Relaxed structures from a DFT study of interstitial B at the metastable form of the coincidence interface of RuAl(110) with O-terminated α-quartz SiO2(0001)

They can include metastable forms and reference structures, such as a clean host or a free molecule. Learned potentials proposed many of the starting structures, and made any amorphous part.

A periodic cell (Al66O72Ru66Si30), relaxed in r2SCAN with the first 38 atoms held:
234
Lattice="0 8.4365 0 -14.9137 0 0 -0.3775 -0.368 24.6038" pbc="T T T"
Si -12.149 1.539 21.187
Si -7.109 1.477 21.15
Si -4.589 5.694 21.161
Si -9.642 5.775 21.164
Si -2.191 1.655 21.312
Si -14.53 5.957 21.252
O -5.841 2.028 22.003
O -3.254 6.054 22.018
O -13.243 0.809 22.143
O -10.845 1.827 22.109
O -10.687 4.999 22.146
O -5.65 5.104 22.238
O -13.221 6.101 22.187
O -8.434 6.204 22.179
O -8.008 0.705 22.294
O -0.905 1.721 22.322
O -3.345 1.263 22.426
O -0.666 5.483 22.448
Al -5.066 1.272 23.49
Al -14.29 1.354 23.508
Al -2.251 5.518 23.451
Ru -9.938 3.483 23.61
Ru -6.444 3.463 23.625
Al -11.145 5.762 23.739
Ru -9.379 7.643 23.668
Ru -12.75 7.711 23.694
Ru -3.587 7.673 23.72
Al -10.987 1.09 23.755
Al -8.199 1.656 23.828
Ru -0.695 3.489 23.822
Al -8.128 5.328 23.751
Al -14.022 5.457 23.793
Ru -6.732 7.784 23.785
Al -2.129 1.328 23.922
Ru -3.637 3.45 23.909
Al -5.231 5.747 23.873
Ru -0.716 7.587 23.914
Ru -12.616 3.34 23.998
Ru -6.248 1.725 1.116
Ru -12.255 1.826 1.06
Ru -3.248 5.918 1.124
Ru -9.25 5.968 1.145
Ru -9.268 1.737 1.19
Ru -0.255 1.713 1.211
Ru -3.345 1.768 1.194
Al -7.772 3.851 1.17
Ru -12.225 5.936 1.184
Ru -6.305 5.974 1.187
Ru -0.352 6.018 1.152
Al -10.75 8.06 1.161
Al -4.763 8.063 1.207
Al -1.753 3.828 1.3
Al -13.826 3.904 1.332
Al -10.644 3.886 1.318
Al -4.852 3.876 1.26
Al -13.665 8.073 1.265
Al -7.787 8.077 1.263
Al -1.867 8.115 1.286
Al -13.705 1.749 3.325
Al -7.751 1.732 3.301
Al -1.82 1.745 3.312
Al -10.78 1.761 3.306
Al -4.828 1.76 3.325
Ru -9.235 3.845 3.349
Ru -12.248 3.868 3.343
Ru -6.313 3.87 3.314
Ru -3.306 3.853 3.332
Al -13.752 5.976 3.311
Al -10.737 5.962 3.311
Al -7.806 5.988 3.309
Al -4.769 5.962 3.28
Al -1.816 5.974 3.321
Ru -12.23 8.075 3.308
Ru -9.288 8.09 3.308
Ru -6.273 8.071 3.322
Ru -3.317 8.083 3.326
Ru -0.314 8.084 3.332
Ru -0.329 3.856 3.381
Ru -12.265 1.747 5.446
Ru -9.28 1.769 5.442
Ru -3.323 1.76 5.435
Ru -0.322 1.762 5.427
Al -10.794 3.861 5.443
Al -4.802 3.868 5.41
Ru -12.261 5.978 5.428
Ru -9.281 5.954 5.446
Ru -6.287 5.973 5.4
Ru -3.302 5.979 5.428
Ru -0.336 5.971 5.432
Al -13.758 8.08 5.436
Al -10.77 8.082 5.416
Al -7.801 8.085 5.407
Al -4.785 8.09 5.423
Al -1.825 8.089 5.433
Ru -6.294 1.768 5.461
Al -13.728 3.869 5.469
Al -7.765 3.865 5.458
Al -1.841 3.867 5.471
Al -1.829 1.779 7.495
Ru -0.33 3.889 7.545
Al -13.764 5.988 7.528
Al -10.788 5.97 7.538
Al -7.755 5.992 7.492
Al -4.79 5.995 7.471
Ru -12.279 8.093 7.54
Ru -9.33 8.076 7.524
Ru -6.264 8.101 7.49
Ru -0.37 8.079 7.544
Al -7.787 1.747 7.554
Al -13.795 1.769 7.566
Al -10.801 1.768 7.553
Al -4.803 1.763 7.609
Ru -12.26 3.873 7.611
Ru -9.252 3.859 7.573
Ru -6.292 3.866 7.598
Ru -3.373 3.867 7.551
Al -1.857 5.986 7.596
Ru -3.307 8.103 7.551
Al -7.805 8.067 9.371
Al -1.873 3.979 9.498
Al -13.783 8.126 9.511
Al -10.626 3.844 9.641
Ru -6.189 6.024 9.648
Al -10.913 8.071 9.648
Al -4.769 8.155 9.607
Ru -9.369 1.7 9.724
Al -13.797 3.822 9.661
Al -4.874 3.817 9.728
Ru -7.798 3.957 9.666
Ru -0.273 5.99 9.711
Al -1.858 8.016 9.659
Ru -6.35 1.727 9.814
Ru -12.314 1.773 9.797
Ru -3.227 1.78 9.757
Ru -0.501 1.814 9.81
Ru -12.305 5.948 9.771
Ru -9.249 5.988 9.751
Ru -3.432 5.971 9.758
Ru -9.263 8.005 11.602
Ru -6.965 8.251 11.572
Al -7.91 2.445 11.697
Ru -10.741 5.764 11.691
Al -13.836 1.327 11.817
Al -4.701 1.598 11.812
Ru -12.082 3.82 11.786
Ru -10.889 1.764 11.88
Al -1.064 2.927 11.927
O -14.961 5.573 11.863
Al -7.172 5.608 11.892
Al -1.838 5.814 11.855
Al -13.532 6.613 11.992
O -2.146 4.153 12.745
O -14.416 8.197 12.697
O -5.046 0.129 12.759
O -7.41 4.097 12.807
O -10.474 0.215 13.095
O -9.025 2.346 13.135
O -14.629 2.494 13.084
O -4.328 2.708 13.088
O -1.945 7.045 13.071
O -12.206 6.634 13.239
O -6.739 6.707 13.249
Si -13.427 3.509 13.753
Si -3.349 3.703 13.825
Si -0.79 7.887 13.769
Si -8.39 3.542 14.012
Si -5.869 7.877 13.975
Si -11.32 7.69 14.097
O -1.517 0.776 14.364
O -4.155 4.976 14.386
O -14.339 4.663 14.491
O -9.46 4.614 14.553
O -6.872 0.514 14.662
O -12.304 0.205 14.943
O -12.693 2.792 15.034
O -14.986 7.143 15.019
O -2.553 3.053 15.077
O -10.24 7.015 15.095
O -7.485 3.025 15.241
O -4.92 7.327 15.152
Si -1.934 1.678 15.642
Si -14.458 5.765 15.663
Si -4.438 5.889 15.691
Si -6.984 1.606 15.839
Si -9.596 5.699 15.758
Si -12.156 1.525 15.858
O -10.612 1.724 16.307
O -13.004 5.969 16.337
O -8.133 5.956 16.385
O -5.543 1.826 16.522
O -0.592 2.003 16.472
O -3.073 6.09 16.513
O -3.022 1.004 16.645
O -5.589 5.257 16.648
O -8.081 1.105 16.908
O -10.581 5.168 16.926
O -0.562 5.349 16.853
O -13.063 1.29 17.174
Si -6.986 5.494 17.438
Si -4.384 1.257 17.489
Si -9.563 1.361 17.489
Si -12.035 5.52 17.544
Si -1.98 5.587 17.578
Si -14.576 1.496 17.682
O -4.849 -0.126 18.176
O -9.992 -0.01 18.225
O -7.406 4.124 18.2
O -2.419 4.174 18.212
O -15.143 0.112 18.274
O -12.589 4.206 18.3
O -9.538 2.6 18.527
O -6.84 6.667 18.54
O -11.962 6.731 18.608
O -4.171 2.325 18.687
O -1.92 6.665 18.789
O -14.596 2.589 18.868
Si -8.49 3.573 19.279
Si -3.379 3.557 19.342
Si -5.892 7.741 19.276
Si -11.015 7.826 19.318
Si -1.097 7.878 19.45
Si -13.549 3.653 19.472
O -6.772 0.495 19.914
O -11.898 0.594 19.909
O -4.385 4.661 19.93
O -9.252 4.84 19.914
O -14.418 4.858 20.097
O -2.07 0.514 20.174
O -7.819 2.764 20.492
O -10.227 7.142 20.54
O -5.098 7.07 20.499
O -12.701 2.963 20.649
O -2.481 3.057 20.602
O -15.024 7.335 20.606

A periodic cell (Al66BO72Ru66Si30), relaxed in r2SCAN with the first 38 atoms held:
235
Lattice="0 8.4365 0 -14.9137 0 0 -0.3775 -0.368 24.6038" pbc="T T T"
Si -12.149 1.539 21.187
Si -7.109 1.477 21.15
Si -4.589 5.694 21.161
Si -9.642 5.775 21.164
Si -2.191 1.655 21.312
Si -14.53 5.957 21.252
O -5.841 2.028 22.003
O -3.254 6.054 22.018
O -13.243 0.809 22.143
O -10.845 1.827 22.109
O -10.687 4.999 22.146
O -5.65 5.104 22.238
O -13.221 6.101 22.187
O -8.434 6.204 22.179
O -8.008 0.705 22.294
O -0.905 1.721 22.322
O -3.345 1.263 22.426
O -0.666 5.483 22.448
Al -5.066 1.272 23.49
Al -14.29 1.354 23.508
Al -2.251 5.518 23.451
Ru -9.938 3.483 23.61
Ru -6.444 3.463 23.625
Al -11.145 5.762 23.739
Ru -9.379 7.643 23.668
Ru -12.75 7.711 23.694
Ru -3.587 7.673 23.72
Al -10.987 1.09 23.755
Al -8.199 1.656 23.828
Ru -0.695 3.489 23.822
Al -8.128 5.328 23.751
Al -14.022 5.457 23.793
Ru -6.732 7.784 23.785
Al -2.129 1.328 23.922
Ru -3.637 3.45 23.909
Al -5.231 5.747 23.873
Ru -0.716 7.587 23.914
Ru -12.616 3.34 23.998
Ru -6.247 1.704 1.111
Ru -12.253 1.81 1.057
Ru -9.248 5.948 1.145
Ru -3.246 5.897 1.124
Ru -9.263 1.719 1.189
Ru -3.341 1.748 1.194
Ru -0.252 1.694 1.208
Al -7.767 3.836 1.173
Ru -12.223 5.916 1.182
Ru -6.301 5.954 1.189
Ru -0.354 5.997 1.154
Al -10.747 8.044 1.16
Al -4.758 8.044 1.21
Al -1.752 3.806 1.304
Al -13.825 3.884 1.332
Al -10.641 3.863 1.319
Al -4.85 3.853 1.263
Al -13.664 8.051 1.263
Al -7.784 8.054 1.263
Al -1.865 8.094 1.285
Al -13.709 1.708 3.322
Al -10.778 1.718 3.299
Al -7.74 1.691 3.298
Al -4.823 1.719 3.313
Al -1.808 1.704 3.309
Ru -12.242 3.825 3.346
Ru -6.309 3.83 3.32
Ru -3.302 3.809 3.337
Al -13.748 5.934 3.311
Al -10.734 5.921 3.302
Al -7.794 5.947 3.313
Al -4.761 5.921 3.288
Al -1.826 5.933 3.328
Ru -12.228 8.031 3.306
Ru -9.282 8.047 3.308
Ru -6.267 8.028 3.321
Ru -3.313 8.042 3.325
Ru -0.308 8.036 3.328
Ru -9.231 3.803 3.353
Ru -0.323 3.817 3.384
Ru -12.264 1.685 5.434
Ru -9.272 1.703 5.425
Ru -6.27 1.702 5.449
Ru -3.318 1.695 5.424
Ru -0.318 1.697 5.426
Al -4.793 3.808 5.424
Ru -12.249 5.908 5.421
Ru -9.279 5.889 5.435
Ru -6.269 5.907 5.413
Ru -3.305 5.919 5.45
Ru -0.337 5.909 5.431
Al -13.747 8.013 5.438
Al -10.775 8.019 5.411
Al -7.783 8.019 5.407
Al -4.775 8.019 5.427
Al -1.816 8.027 5.428
Al -13.721 3.803 5.471
Al -10.787 3.792 5.46
Al -7.763 3.798 5.47
Al -1.832 3.802 5.472
Al -10.814 1.682 7.507
Al -7.761 1.667 7.505
Al -1.828 1.7 7.493
Al -13.773 5.903 7.491
Al -10.779 5.873 7.538
Al -7.755 5.898 7.474
Ru -9.327 7.986 7.498
Ru -6.239 8.008 7.503
Ru -0.357 8.009 7.545
Al -13.774 1.674 7.555
Al -4.77 1.681 7.606
Ru -12.268 3.788 7.631
Ru -9.254 3.779 7.599
Ru -6.291 3.786 7.593
Ru -3.341 3.801 7.555
Ru -0.31 3.791 7.552
Al -4.799 5.902 7.564
Al -1.814 5.899 7.599
Ru -12.27 7.993 7.554
Ru -3.282 8.01 7.554
Al -7.81 7.964 9.34
Al -1.813 3.903 9.503
Al -13.79 8.02 9.542
Ru -9.375 1.567 9.597
Al -4.826 3.771 9.649
Al -4.719 8.024 9.607
Al -13.815 3.707 9.706
Al -10.641 3.736 9.687
Ru -7.789 3.692 9.733
Ru -12.354 5.834 9.735
Ru -9.23 5.874 9.727
Al -10.908 7.936 9.673
Al -1.819 7.927 9.675
Ru -12.302 1.646 9.792
Ru -6.281 1.586 9.8
Ru -3.184 1.734 9.795
Ru -0.456 1.678 9.788
Ru -6.378 5.874 9.77
Ru -3.379 5.897 9.811
Ru -0.236 5.894 9.816
B -7.474 4.957 11.355
Ru -6.836 8.111 11.522
Al -7.975 1.991 11.588
Ru -10.73 5.802 11.572
Ru -9.159 7.972 11.592
Ru -12.069 3.689 11.701
Al -4.926 6.02 11.687
Ru -10.797 1.693 11.764
Al -1.886 5.729 11.756
Al -13.868 1.254 11.85
Al -4.63 1.783 11.851
Al -1.284 2.678 11.856
Al -13.469 6.373 12.104
O -2.075 4.081 12.74
O -7.531 4.831 12.724
O -4.574 3.294 12.792
O -14.326 8.1 12.794
O -13.533 4.737 12.941
O -8.816 2.572 13.006
O -5.743 6.981 12.957
O -10.267 0.283 13.123
O -14.78 2.442 13.083
O -11.977 6.727 13.117
O -1.642 6.735 13.144
O -4.346 0.706 13.219
Si -3.392 3.798 13.742
Si -8.232 3.815 13.822
Si -0.665 7.753 13.861
Si -13.985 3.59 13.988
Si -5.358 8.198 14.001
Si -11.181 7.759 14.065
O -1.508 0.582 14.424
O -3.97 5.128 14.447
O -6.674 0.577 14.536
O -9.406 4.626 14.578
O -12.234 0.267 14.837
O -12.796 2.842 14.81
O -2.793 2.82 14.872
O -7.188 3.203 14.919
O -14.901 4.385 15.055
O -14.862 7.06 15.138
O -10.186 7.056 15.131
O -4.737 7.469 15.3
Si -2.07 1.568 15.581
Si -6.952 1.749 15.63
Si -12.257 1.609 15.729
Si -9.531 5.724 15.762
Si -4.314 5.996 15.774
Si -14.523 5.706 15.923
O -10.782 1.902 16.307
O -12.952 5.744 16.288
O -8.05 5.979 16.354
O -8.231 1.323 16.526
O -0.798 2.032 16.466
O -3.134 0.951 16.626
O -5.632 1.881 16.554
O -2.941 6.129 16.596
O -5.494 5.341 16.68
O -10.49 5.185 16.949
O -13.246 1.323 16.966
O -0.445 5.597 17.291
Si -9.613 1.48 17.352
Si -6.927 5.518 17.432
Si -4.467 1.267 17.485
Si -11.959 5.503 17.543
Si -14.701 1.529 17.614
Si -1.977 5.643 17.776
O -9.964 0.093 18.129
O -4.903 -0.116 18.181
O -7.353 4.14 18.176
O -0.308 0.14 18.259
O -2.422 4.18 18.26
O -12.49 4.234 18.388
O -9.485 2.65 18.454
O -11.925 6.815 18.486
O -6.857 6.662 18.568
O -4.19 2.327 18.679
O -14.588 2.638 18.779
O -2.055 6.696 18.994
Si -10.958 7.877 19.242
Si -8.448 3.592 19.253
Si -5.91 7.737 19.297
Si -3.407 3.546 19.36
Si -13.546 3.661 19.466
Si -1.106 7.898 19.486
O -6.797 0.484 19.922
O -11.85 0.618 19.891
O -4.414 4.658 19.929
O -9.221 4.83 19.926
O -14.427 4.853 20.101
O -2.071 0.542 20.179
O -10.193 7.127 20.45
O -7.799 2.76 20.463
O -5.095 7.077 20.509
O -2.511 3.061 20.622
O -14.984 7.351 20.594
O -12.753 2.941 20.66

A periodic cell (Al66BO72Ru66Si30, net moment 1.6 μB), relaxed in r2SCAN with the first 38 atoms held:
235
Lattice="0 8.4365 0 -14.9137 0 0 -0.3775 -0.368 24.6038" pbc="T T T"
Si -12.149 1.539 21.187
Si -7.109 1.477 21.15
Si -4.589 5.694 21.161
Si -9.642 5.775 21.164
Si -2.191 1.655 21.312
Si -14.53 5.957 21.252
O -5.841 2.028 22.003
O -3.254 6.054 22.018
O -13.243 0.809 22.143
O -10.845 1.827 22.109
O -10.687 4.999 22.146
O -5.65 5.104 22.238
O -13.221 6.101 22.187
O -8.434 6.204 22.179
O -8.008 0.705 22.294
O -0.905 1.721 22.322
O -3.345 1.263 22.426
O -0.666 5.483 22.448
Al -5.066 1.272 23.49
Al -14.29 1.354 23.508
Al -2.251 5.518 23.451
Ru -9.938 3.483 23.61
Ru -6.444 3.463 23.625
Al -11.145 5.762 23.739
Ru -9.379 7.643 23.668
Ru -12.75 7.711 23.694
Ru -3.587 7.673 23.72
Al -10.987 1.09 23.755
Al -8.199 1.656 23.828
Ru -0.695 3.489 23.822
Al -8.128 5.328 23.751
Al -14.022 5.457 23.793
Ru -6.732 7.784 23.785
Al -2.129 1.328 23.922
Ru -3.637 3.45 23.909
Al -5.231 5.747 23.873
Ru -0.716 7.587 23.914
Ru -12.616 3.34 23.998
Ru -6.234 1.713 1.11
Ru -12.244 1.82 1.057
Ru -3.235 5.905 1.117
Ru -9.238 5.957 1.143
Ru -9.252 1.725 1.188
Ru -0.244 1.701 1.206
Ru -3.335 1.759 1.192
Al -7.754 3.842 1.17
Ru -12.211 5.904 1.167
Ru -6.294 5.965 1.186
Ru -0.341 6.007 1.151
Al -10.734 8.049 1.157
Al -4.748 8.051 1.208
Al -1.737 3.815 1.305
Al -13.832 3.887 1.339
Al -10.614 3.866 1.32
Al -4.842 3.866 1.263
Al -13.649 8.059 1.259
Al -7.774 8.065 1.264
Al -1.854 8.104 1.285
Al -13.685 1.728 3.326
Al -10.754 1.74 3.303
Al -7.72 1.711 3.299
Al -4.802 1.741 3.318
Al -1.787 1.722 3.309
Ru -12.221 3.843 3.331
Ru -3.278 3.829 3.328
Ru -6.29 3.852 3.317
Al -10.716 5.941 3.299
Al -4.74 5.941 3.272
Al -13.718 5.954 3.3
Al -7.779 5.971 3.306
Al -1.797 5.955 3.313
Ru -12.204 8.054 3.297
Ru -9.261 8.07 3.31
Ru -6.246 8.052 3.319
Ru -3.291 8.065 3.322
Ru -0.283 8.057 3.325
Ru -9.203 3.825 3.35
Ru -0.303 3.835 3.386
Ru -12.22 1.716 5.441
Ru -9.242 1.745 5.435
Ru -3.281 1.727 5.425
Ru -0.286 1.728 5.427
Al -10.761 3.83 5.436
Al -4.757 3.84 5.408
Ru -12.219 5.943 5.422
Ru -9.253 5.928 5.429
Ru -6.242 5.945 5.392
Ru -0.286 5.936 5.409
Ru -3.267 5.952 5.413
Al -13.708 8.049 5.43
Al -10.743 8.054 5.411
Al -7.752 8.06 5.409
Al -4.748 8.059 5.423
Al -1.778 8.058 5.423
Ru -6.246 1.742 5.452
Al -13.672 3.831 5.461
Al -7.733 3.839 5.466
Al -1.803 3.832 5.465
Al -7.728 5.966 7.447
Al -13.717 1.712 7.545
Al -10.762 1.721 7.549
Al -7.723 1.718 7.52
Al -1.794 1.733 7.508
Ru -3.305 3.842 7.548
Ru -0.258 3.823 7.528
Al -13.728 5.936 7.507
Al -10.741 5.936 7.537
Al -1.736 5.934 7.518
Al -4.746 5.958 7.485
Ru -12.231 8.033 7.549
Ru -9.281 8.049 7.505
Ru -3.239 8.049 7.545
Ru -0.306 8.046 7.538
Ru -6.199 8.058 7.509
Al -4.733 1.728 7.606
Ru -12.2 3.831 7.619
Ru -9.232 3.83 7.595
Ru -6.234 3.85 7.589
Al -7.767 8.054 9.36
Al -1.743 3.906 9.476
Al -13.736 8.044 9.549
Ru -7.752 3.87 9.626
Al -10.841 8.022 9.64
Al -4.667 8.121 9.613
Ru -9.275 1.687 9.68
Al -13.763 3.776 9.662
Al -10.611 3.806 9.74
Al -4.761 3.792 9.688
Ru -9.171 5.947 9.712
Ru -3.265 5.946 9.686
Ru -6.208 5.996 9.713
Al -1.755 8.015 9.66
Ru -12.261 1.687 9.79
Ru -6.264 1.721 9.796
Ru -0.358 1.72 9.753
Ru -3.149 1.765 9.834
Ru -12.278 5.895 9.751
Ru -0.225 5.932 9.831
B -4.693 5.917 10.942
Ru -6.902 -0.084 11.555
Ru -10.7 5.847 11.62
Ru -9.19 8.004 11.589
Al -7.87 2.402 11.731
Ru -12.159 3.655 11.684
Al -4.617 1.61 11.84
Ru -10.769 1.743 11.793
Al -1.434 2.612 11.811
Al -1.929 5.697 11.761
Al -13.921 1.285 11.866
Al -7.306 5.739 11.93
Al -13.513 6.343 12.086
O -2.213 4.059 12.697
O -5.001 0.135 12.789
O -7.438 4.166 12.753
O -14.406 8.125 12.779
O -13.555 4.707 12.944
O -10.344 0.243 13.1
O -14.88 2.443 13.08
O -4.506 2.8 13.101
O -12.061 6.72 13.143
O -1.731 6.74 13.121
O -9.007 2.394 13.156
O -6.783 6.772 13.308
Si -3.416 3.697 13.816
Si -0.746 7.761 13.829
Si -14.051 3.569 13.985
Si -8.382 3.622 13.987
Si -5.871 7.922 14.002
Si -11.258 7.759 14.071
O -1.619 0.579 14.394
O -4.106 5.006 14.44
O -9.459 4.694 14.526
O -6.835 0.601 14.669
O -12.292 0.287 14.844
O -12.865 2.833 14.84
O -2.649 2.913 15.001
O -14.956 4.395 15.036
O -14.938 7.072 15.107
O -7.456 3.127 15.214
O -10.259 7.078 15.15
O -4.928 7.349 15.178
Si -2.049 1.56 15.617
Si -12.267 1.617 15.749
Si -4.436 5.92 15.73
Si -7.033 1.69 15.832
Si -9.6 5.745 15.762
Si -14.598 5.722 15.9
O -10.758 1.89 16.282
O -13.035 5.778 16.299
O -8.136 5.986 16.394
O -0.73 1.931 16.465
O -3.145 0.941 16.633
O -5.646 1.879 16.627
O -3.072 6.131 16.563
O -5.589 5.28 16.68
O -8.226 1.189 16.794
O -10.575 5.169 16.921
O -13.185 1.324 17.044
O -0.55 5.617 17.247
Si -9.686 1.435 17.427
Si -7.006 5.487 17.448
Si -4.466 1.241 17.518
Si -12.038 5.476 17.537
Si -14.665 1.475 17.654
Si -2.079 5.661 17.733
O -10.101 0.038 18.131
O -4.925 -0.158 18.168
O -7.444 4.1 18.168
O -2.484 4.188 18.235
O -0.283 0.082 18.273
O -12.566 4.174 18.331
O -9.598 2.614 18.531
O -6.885 6.622 18.594
O -12.003 6.732 18.556
O -4.174 2.277 18.73
O -14.625 2.586 18.827
O -2.123 6.714 18.959
Si -8.514 3.56 19.269
Si -5.933 7.713 19.297
Si -11.044 7.824 19.273
Si -3.415 3.535 19.37
Si -13.575 3.635 19.469
Si -1.138 7.876 19.48
O -6.798 0.477 19.924
O -11.913 0.583 19.91
O -4.428 4.64 19.942
O -9.249 4.826 19.926
O -14.428 4.846 20.103
O -2.074 0.548 20.171
O -7.821 2.749 20.468
O -10.22 7.122 20.468
O -5.101 7.071 20.506
O -2.494 3.068 20.623
O -15.028 7.331 20.599
O -12.738 2.944 20.653

A slab (Al66BO72Ru66Si30, net moment 6.4 μB), relaxed in r2SCAN with the first 38 atoms held:
235
Lattice="0 8.4365 0 -14.9137 0 0 0 0 36.83" pbc="T T F"
Si -7.109 1.477 15.143
Si -12.149 1.539 15.18
Si -4.589 5.694 15.153
Si -9.642 5.775 15.157
Si -14.53 5.957 15.245
Si -2.191 1.655 15.305
O -5.841 2.028 15.995
O -3.254 6.054 16.011
O -13.243 0.809 16.136
O -10.845 1.827 16.102
O -10.687 4.999 16.139
O -5.65 5.104 16.231
O -13.221 6.101 16.18
O -8.434 6.204 16.172
O -8.008 0.705 16.287
O -0.905 1.721 16.315
O -3.345 1.263 16.419
O -0.666 5.483 16.441
Al -2.251 5.518 17.443
Al -5.066 1.272 17.483
Al -14.29 1.354 17.501
Ru -9.938 3.483 17.603
Ru -6.444 3.463 17.618
Al -10.987 1.09 17.748
Al -8.128 5.328 17.744
Al -11.145 5.762 17.732
Ru -9.379 7.643 17.661
Ru -12.75 7.711 17.687
Ru -3.587 7.673 17.713
Al -8.199 1.656 17.82
Ru -0.695 3.489 17.815
Al -14.022 5.457 17.786
Ru -6.732 7.784 17.778
Al -2.129 1.328 17.915
Ru -3.637 3.45 17.902
Al -5.231 5.747 17.865
Ru -0.716 7.587 17.907
Ru -12.616 3.34 17.99
O -3.822 2.89 6.54
O -10.695 7.763 6.499
O -8.731 2.828 6.588
O -1.262 7.032 6.573
O -6.329 7.07 6.592
O -13.5 3.029 6.667
O -4.759 2.112 7.601
O -12.023 5.124 7.561
O -2.283 6.342 7.616
O -9.628 2.009 7.652
O -7.225 6.281 7.681
O -12.546 6.459 7.765
Si -13.149 3.914 7.93
Si -11.301 7.563 7.981
Si -8.736 3.276 8.14
Si -3.821 3.349 8.089
Si -6.302 7.539 8.137
Si -1.307 7.548 8.105
O -1.893 0.548 8.483
O -12.093 0.377 8.633
O -4.467 4.714 8.588
O -6.962 0.453 8.655
O -9.455 4.585 8.672
O -14.401 4.665 8.664
O -12.458 2.996 9.1
O -7.485 2.983 9.124
O -2.607 3.001 9.09
O -10.189 7.081 9.074
O -5.051 7.221 9.111
O -0.147 7.215 9.167
Si -12.057 1.57 9.706
Si -2.03 1.615 9.683
Si -4.547 5.823 9.748
Si -6.997 1.594 9.787
Si -14.495 5.814 9.769
Si -9.588 5.758 9.759
O -10.56 1.694 10.328
O -0.614 1.909 10.381
O -8.134 6.031 10.435
O -5.543 1.827 10.461
O -13.072 6.06 10.488
O -3.117 6.085 10.458
O -3.046 1.03 10.81
O -8.038 1.142 10.942
O -13.062 1.203 10.947
O -5.605 5.307 10.86
O -0.611 5.37 10.946
O -10.581 5.279 10.955
Si -9.539 1.324 11.506
Si -4.47 1.254 11.524
Si -7.06 5.505 11.522
Si -14.528 1.447 11.556
Si -12.029 5.562 11.597
Si -2.06 5.598 11.579
O -4.973 8.287 12.148
O -7.488 4.095 12.196
O -2.527 4.18 12.199
O -9.948 8.375 12.236
O -0.192 0.101 12.255
O -12.522 4.219 12.347
O -9.569 2.527 12.596
O -4.301 2.311 12.748
O -14.515 2.571 12.731
O -6.953 6.621 12.693
O -11.962 6.726 12.717
O -2 6.704 12.777
Si -8.537 3.542 13.297
Si -3.448 3.535 13.341
Si -5.948 7.715 13.303
Si -10.984 7.83 13.34
Si -13.544 3.64 13.443
Si -1.098 7.883 13.409
O -6.798 0.495 13.923
O -11.862 0.62 13.9
O -4.43 4.652 13.943
O -9.295 4.821 13.919
O -14.431 4.824 14.111
O -2.048 0.527 14.165
O -7.825 2.78 14.526
O -5.09 7.087 14.512
O -2.516 3.05 14.592
O -10.2 7.173 14.587
O -0.129 7.316 14.581
O -12.749 2.947 14.667
Ru -6.613 1.348 19.709
Ru -12.629 1.455 19.654
Ru -3.618 5.541 19.721
Ru -9.618 5.59 19.741
Ru -0.727 5.641 19.749
Ru -0.627 1.335 19.804
Ru -9.632 1.36 19.781
Ru -3.715 1.393 19.791
Al -8.132 3.476 19.767
Ru -12.594 5.538 19.766
Ru -6.674 5.599 19.784
Al -11.116 7.684 19.75
Al -5.127 7.686 19.805
Al -14.216 3.522 19.939
Al -10.997 3.501 19.916
Al -5.221 3.5 19.86
Al -2.126 3.45 19.901
Al -14.035 7.693 19.856
Al -8.155 7.698 19.857
Al -2.237 7.737 19.886
Al -8.109 1.348 21.876
Al -14.081 1.367 21.923
Al -11.136 1.378 21.882
Al -5.175 1.374 21.919
Al -2.178 1.357 21.901
Ru -12.607 3.482 21.934
Ru -9.586 3.465 21.945
Ru -6.667 3.483 21.923
Ru -3.668 3.469 21.94
Al -14.117 5.59 21.898
Al -11.094 5.576 21.896
Al -8.155 5.604 21.902
Al -5.132 5.576 21.879
Al -2.187 5.592 21.923
Ru -12.59 7.69 21.892
Ru -9.647 7.703 21.9
Ru -6.631 7.687 21.914
Ru -3.68 7.694 21.928
Ru -0.671 7.693 21.927
Ru -0.698 3.474 21.986
Ru -12.602 1.365 24.009
Ru -9.626 1.378 24.004
Ru -6.65 1.371 24.026
Ru -3.656 1.365 24.03
Ru -0.692 1.371 24.025
Al -11.124 3.478 24.042
Al -5.15 3.468 24.044
Ru -12.611 5.584 23.995
Ru -9.619 5.573 24.026
Ru -6.635 5.574 24.014
Ru -3.673 5.586 24.035
Ru -0.689 5.579 24.025
Al -14.094 7.695 24.029
Al -11.128 7.691 24.009
Al -8.145 7.691 23.996
Al -5.148 7.697 24.022
Al -2.168 7.688 24.029
Al -14.087 3.472 24.067
Al -8.125 3.477 24.071
Al -2.193 3.477 24.089
Al -14.118 1.363 26.096
Al -11.107 1.379 26.089
Al -8.139 1.358 26.101
Al -5.151 1.371 26.125
Al -14.108 5.587 26.085
Al -11.121 5.574 26.078
Al -8.102 5.59 26.122
Al -5.174 5.571 26.139
Ru -12.606 7.697 26.144
Ru -9.658 7.69 26.102
Ru -6.627 7.691 26.094
Ru -3.654 7.696 26.126
Ru -0.687 7.692 26.139
Al -2.175 1.373 26.166
Ru -12.593 3.473 26.175
Ru -9.58 3.484 26.215
Ru -6.674 3.467 26.209
Ru -3.689 3.471 26.181
Ru -0.678 3.474 26.178
Al -2.188 5.575 26.166
Al -8.149 7.723 28.033
Ru -9.664 1.329 28.248
Ru -12.584 1.408 28.226
Ru -6.646 1.358 28.243
Al -2.153 3.485 28.202
Ru -12.578 5.545 28.212
Ru -9.67 5.635 28.222
Al -14.079 7.697 28.179
Al -5.111 7.66 28.163
Al -2.2 7.683 28.175
Al -14.109 3.472 28.256
Al -10.985 3.478 28.299
Al -5.236 3.493 28.303
Ru -6.659 5.634 28.349
Ru -3.703 5.552 28.303
Ru -0.623 5.617 28.32
Al -11.192 7.698 28.275
Ru -0.642 1.33 28.354
Ru -3.703 1.395 28.354
Ru -8.114 3.487 28.449
Al -2.181 5.59 30.132
Ru -6.898 7.551 30.136
Al -5.221 0.935 30.239
Al -2.172 1.35 30.168
Al -8.191 1.531 30.227
Ru -9.387 7.691 30.227
Ru -11.27 1.186 30.338
Al -13.984 1.566 30.288
Ru -12.427 3.484 30.297
Al -8.374 5.272 30.284
Al -13.983 5.395 30.263
Ru -11.262 5.772 30.328
B -11.419 7.695 30.838
